Relaxed surfaces of Te2Bi4Ag (P3m1)

Miller indices refer to the conventional cell with roughly a = 4.5 Å, c = 26.1 Å. A slab's termination, or an adsorbate's site, needn't be the most stable one. Unless it was free, the lattice is the bulk crystal's, which may come from another functional.

A (0001) slab (2 Ag, 8 Bi and 4 Te atoms), relaxed in r2SCAN+rVV10 with the first 8 atoms held:
14
Lattice="4.509 0 0 -2.2545 3.9049 0 0 0 37.8718" pbc="T T F"
Bi 0 0 12.679
Te 0 2.603 14.502
Ag 2.254 1.302 15.861
Ag 0 2.603 17.496
Te 2.254 1.302 18.569
Bi 0 0 20.928
Bi 0 2.603 22.557
Bi 2.254 1.302 24.972
Te 0 0 7.266
Bi 0 2.603 8.833
Te 2.254 1.302 10.897
Bi 0 0 26.595
Bi 0 2.603 29.088
Bi 2.254 1.302 30.705

A (0001) slab (2 Ag, 8 Bi and 4 Te atoms), relaxed in r2SCAN+rVV10 with the first 7 atoms held:
14
Lattice="4.509 0 0 -2.2545 3.9049 0 0 0 37.929" pbc="T T F"
Bi 0 0 12.901
Bi 0 2.603 15.324
Bi 2.254 1.302 16.944
Te 0 0 19.36
Bi 0 2.603 20.975
Te 2.254 1.302 23.032
Bi 0 0 24.809
Bi 0 0 7.199
Bi 0 2.603 8.812
Bi 2.254 1.302 11.29
Te 0 2.603 26.609
Ag 2.254 1.302 28.02
Ag 0 2.603 29.812
Te 2.254 1.302 30.699
